Relaxed crystal structures

MgScAlO4 (P2/m), relaxed in r2SCAN+rVV10:
{"group": "P2/m", "cell": {"a": 5.653, "b": 3.218, "c": 8.436, "beta": 103.45}, "sites": [["Sc", "1a", 0, 0, 0], ["Sc", "1e", 0.5, 0.5, 0], ["Al", "2n", 0.2917, 0.5, 0.3597], ["Mg", "2m", 0.7855, 0, 0.3527], ["O", "2n", 0.2097, 0.5, 0.1336], ["O", "2m", 0.7109, 0, 0.1153], ["O", "2m", 0.1459, 0, 0.3825], ["O", "2n", 0.6151, 0.5, 0.3911]]}
